Relaxed structures: P63/mmc LiNbO2(0001) on Ibam SiSe2(100)

8 cells of LiNbO2(0001) on 1 of SiSe2(100), with [11-20] along [001]; the film is strained by +1.0% and −3.9% in the plane and +0.6% along its normal. The learned potential PET-MAD placed the film on the substrate, for up to three pairs of terminations. DFT then relaxed up to 6 Å on each side of the interface, with the rest of the substrate held and the rest of the film rigid, and the same atoms of each slab alone.

The interface (32 Li, 32 Nb, 64 O, 24 Se and 12 Si atoms), relaxed in r2SCAN+rVV10:
164
Lattice="5.8508 0 0 0 9.6415 0 0 0 53.76" pbc="T T F"
Se 0.01 3.614 7.091
Se 2.932 6.03 7.109
Si 1.473 4.811 8.365
Si 4.398 4.814 8.363
Se 2.938 3.582 9.61
Se 0.011 6.028 9.623
Se 5.849 1.191 10.161
Se 2.924 8.455 10.158
Si 1.462 0.001 11.444
Si 4.387 0 11.445
Se 2.925 1.196 12.721
Se 0 8.445 12.721
Se 0 3.625 13.16
Se 2.925 6.017 13.16
Si 1.463 4.821 14.443
Si 4.388 4.821 14.443
Se 2.925 3.625 15.725
Se 0 6.017 15.725
Se 0 1.196 16.164
Se 2.925 8.445 16.164
Si 1.463 0 17.446
Si 4.388 0 17.446
Se 2.925 1.196 18.729
Se 0 8.445 18.729
Se 0 3.625 19.168
Se 2.925 6.017 19.168
Si 1.461 4.82 20.445
Si 4.386 4.817 20.445
Se 5.848 6.017 21.727
Se 2.922 3.633 21.753
Se 2.884 8.511 21.93
Se 5.819 1.396 22.151
Si 4.333 0.046 23.254
Si 1.452 0.05 23.264
Se 5.808 8.353 24.42
Se 2.881 1.071 24.726
Li 0.07 0.356 26.59
Li 1.518 2.809 26.61
Li 2.994 5.225 26.601
Li 4.457 7.66 26.619
O 0.079 2.013 27.547
O 1.544 4.433 27.54
O 3.006 6.848 27.547
O 2.93 2.05 27.636
O 4.392 4.458 27.616
O 0.004 6.871 27.629
O 1.47 9.276 27.641
O 4.462 9.258 27.581
Nb 1.507 1.235 28.936
Nb 4.419 1.244 28.885
Nb 2.97 3.647 28.931
Nb 0.03 3.652 28.87
Nb 1.493 6.063 28.873
Nb 4.433 6.055 28.93
Nb 0.045 8.466 28.942
Nb 2.955 8.474 28.887
O 0.027 2.047 30.23
O 4.438 4.441 30.248
O 1.488 4.454 30.225
O 2.952 6.859 30.23
O 4.415 9.275 30.239
O 2.973 2.035 30.256
O 0.049 6.847 30.254
O 1.511 9.262 30.26
Li 2.972 0.442 31.51
Li 0.031 0.452 31.514
Li 1.494 2.863 31.509
Li 4.434 2.853 31.506
Li 0.046 5.26 31.504
Li 2.956 5.272 31.508
Li 1.509 7.67 31.508
Li 4.419 7.681 31.512
O 1.501 1.271 32.791
O 4.426 1.271 32.791
O 0.038 3.682 32.791
O 2.964 3.682 32.791
O 1.501 6.092 32.791
O 4.426 6.092 32.791
O 0.038 8.502 32.791
O 2.964 8.502 32.791
Nb 0.039 2.064 34.124
Nb 2.964 2.064 34.124
Nb 1.502 4.474 34.124
Nb 4.427 4.474 34.124
Nb 0.039 6.884 34.124
Nb 2.964 6.884 34.124
Nb 1.502 9.295 34.124
Nb 4.427 9.295 34.124
O 1.501 1.271 35.457
O 4.426 1.271 35.457
O 0.038 3.681 35.457
O 2.964 3.681 35.457
O 1.501 6.091 35.457
O 4.426 6.091 35.457
O 0.038 8.502 35.457
O 2.964 8.502 35.457
Li 0.038 0.458 36.732
Li 2.964 0.458 36.732
Li 1.501 2.869 36.732
Li 4.427 2.869 36.732
Li 0.038 5.279 36.732
Li 2.964 5.279 36.732
Li 1.501 7.689 36.732
Li 4.427 7.689 36.732
O 0.039 2.057 38.008
O 2.964 2.057 38.008
O 1.501 4.467 38.008
O 4.427 4.467 38.008
O 0.039 6.877 38.008
O 2.964 6.877 38.008
O 1.501 9.288 38.008
O 4.427 9.288 38.008
Nb 1.501 1.264 39.341
Nb 4.426 1.264 39.341
Nb 0.038 3.675 39.341
Nb 2.964 3.675 39.341
Nb 1.501 6.085 39.341
Nb 4.426 6.085 39.341
Nb 0.038 8.496 39.341
Nb 2.964 8.496 39.341
O 0.038 2.057 40.674
O 2.964 2.057 40.674
O 1.501 4.468 40.674
O 4.427 4.468 40.674
O 0.038 6.878 40.674
O 2.964 6.878 40.674
O 1.501 9.289 40.674
O 4.427 9.289 40.674
Li 2.979 0.46 41.944
Li 4.441 2.87 41.944
Li 0.053 5.28 41.944
Li 1.516 7.691 41.944
Li 0.037 0.471 41.95
Li 1.5 2.882 41.95
Li 2.962 5.292 41.95
Li 4.425 7.703 41.95
O 1.489 1.288 43.188
O 4.445 1.27 43.221
O 0.057 3.681 43.221
O 2.952 3.699 43.188
O 1.52 6.091 43.221
O 4.415 6.109 43.188
O 0.026 8.52 43.188
O 2.982 8.502 43.221
Nb 2.959 2.077 44.507
Nb 4.421 4.487 44.507
Nb 0.033 6.897 44.507
Nb 1.496 9.308 44.507
Nb 0.052 2.066 44.572
Nb 1.515 4.476 44.572
Nb 2.977 6.887 44.572
Nb 4.44 9.297 44.572
O 1.525 1.271 45.83
O 2.988 3.682 45.83
O 4.451 6.092 45.83
O 0.063 8.502 45.83
O 4.401 1.285 45.903
O 0.013 3.696 45.903
O 1.476 6.106 45.903
O 2.938 8.516 45.903
Li 2.926 0.514 46.746
Li 4.389 2.924 46.746
Li 0.001 5.335 46.746
Li 1.463 7.745 46.746

The strained slab of P63/mmc LiNbO2(0001) alone (32 Li, 32 Nb and 64 O atoms), relaxed in r2SCAN+rVV10:
128
Lattice="5.8508 0 0 0 9.6415 0 0 0 33.6" pbc="T T F"
Li 0.071 0.391 6.735
Li 1.534 2.801 6.735
Li 2.997 5.212 6.735
Li 4.46 7.622 6.735
O 0.08 2.019 7.614
O 1.543 4.429 7.614
O 3.006 6.839 7.614
O 4.468 9.25 7.614
O 2.938 2.039 7.688
O 4.401 4.45 7.688
O 0.013 6.86 7.688
O 1.475 9.271 7.688
Nb 1.511 1.227 9.008
Nb 4.422 1.236 8.954
Nb 0.034 3.647 8.954
Nb 2.974 3.638 9.008
Nb 4.436 6.048 9.008
Nb 1.496 6.057 8.954
Nb 0.049 8.459 9.008
Nb 2.959 8.468 8.954
O 0.029 2.037 10.304
O 2.98 2.022 10.328
O 1.492 4.447 10.304
O 4.442 4.432 10.328
O 0.054 6.843 10.328
O 2.954 6.857 10.304
O 1.517 9.253 10.328
O 4.417 9.268 10.304
Li 0.032 0.443 11.597
Li 2.973 0.432 11.593
Li 4.436 2.843 11.593
Li 1.496 2.853 11.597
Li 0.05 5.253 11.592
Li 2.961 5.264 11.597
Li 1.512 7.664 11.592
Li 4.423 7.674 11.597
O 1.504 1.257 12.861
O 4.429 1.257 12.861
O 0.041 3.668 12.861
O 2.967 3.668 12.861
O 1.504 6.078 12.861
O 4.429 6.078 12.861
O 0.041 8.488 12.861
O 2.967 8.488 12.861
Nb 0.042 2.049 14.194
Nb 2.967 2.049 14.194
Nb 1.504 4.46 14.194
Nb 4.43 4.46 14.194
Nb 0.042 6.87 14.194
Nb 2.967 6.87 14.194
Nb 1.504 9.28 14.194
Nb 4.43 9.28 14.194
O 1.504 1.257 15.527
O 4.429 1.257 15.527
O 0.041 3.667 15.527
O 2.967 3.667 15.527
O 1.504 6.077 15.527
O 4.429 6.077 15.527
O 0.041 8.488 15.527
O 2.967 8.488 15.527
Li 0.041 0.444 16.802
Li 2.967 0.444 16.802
Li 1.504 2.854 16.802
Li 4.429 2.854 16.802
Li 0.041 5.265 16.802
Li 2.967 5.265 16.802
Li 1.504 7.675 16.802
Li 4.429 7.675 16.802
O 0.042 2.042 18.077
O 2.967 2.042 18.077
O 1.504 4.453 18.077
O 4.429 4.453 18.077
O 0.042 6.863 18.077
O 2.967 6.863 18.077
O 1.504 9.273 18.077
O 4.429 9.273 18.077
Nb 1.504 1.25 19.41
Nb 4.429 1.25 19.41
Nb 0.041 3.661 19.41
Nb 2.967 3.661 19.41
Nb 1.504 6.071 19.41
Nb 4.429 6.071 19.41
Nb 0.041 8.482 19.41
Nb 2.967 8.482 19.41
O 0.041 2.043 20.743
O 2.967 2.043 20.743
O 1.504 4.454 20.743
O 4.429 4.454 20.743
O 0.041 6.864 20.743
O 2.967 6.864 20.743
O 1.504 9.274 20.743
O 4.429 9.274 20.743
Li 2.982 0.445 22.014
Li 0.04 0.457 22.02
Li 1.503 2.868 22.02
Li 4.444 2.856 22.014
Li 0.056 5.266 22.014
Li 2.965 5.278 22.02
Li 1.519 7.676 22.014
Li 4.428 7.688 22.02
O 1.492 1.274 23.258
O 4.448 1.256 23.291
O 0.06 3.667 23.291
O 2.955 3.685 23.258
O 1.523 6.077 23.291
O 4.417 6.095 23.258
O 0.029 8.505 23.258
O 2.985 8.487 23.291
Nb 0.055 2.052 24.641
Nb 2.962 2.062 24.577
Nb 1.518 4.462 24.641
Nb 4.424 4.473 24.577
Nb 0.036 6.883 24.577
Nb 2.98 6.873 24.641
Nb 1.499 9.294 24.577
Nb 4.443 9.283 24.641
O 1.528 1.257 25.899
O 2.991 3.668 25.899
O 4.454 6.078 25.899
O 0.066 8.488 25.899
O 4.404 1.271 25.972
O 0.016 3.681 25.972
O 1.479 6.092 25.972
O 2.941 8.502 25.972
Li 2.929 0.5 26.816
Li 4.391 2.91 26.816
Li 0.004 5.32 26.816
Li 1.466 7.731 26.816
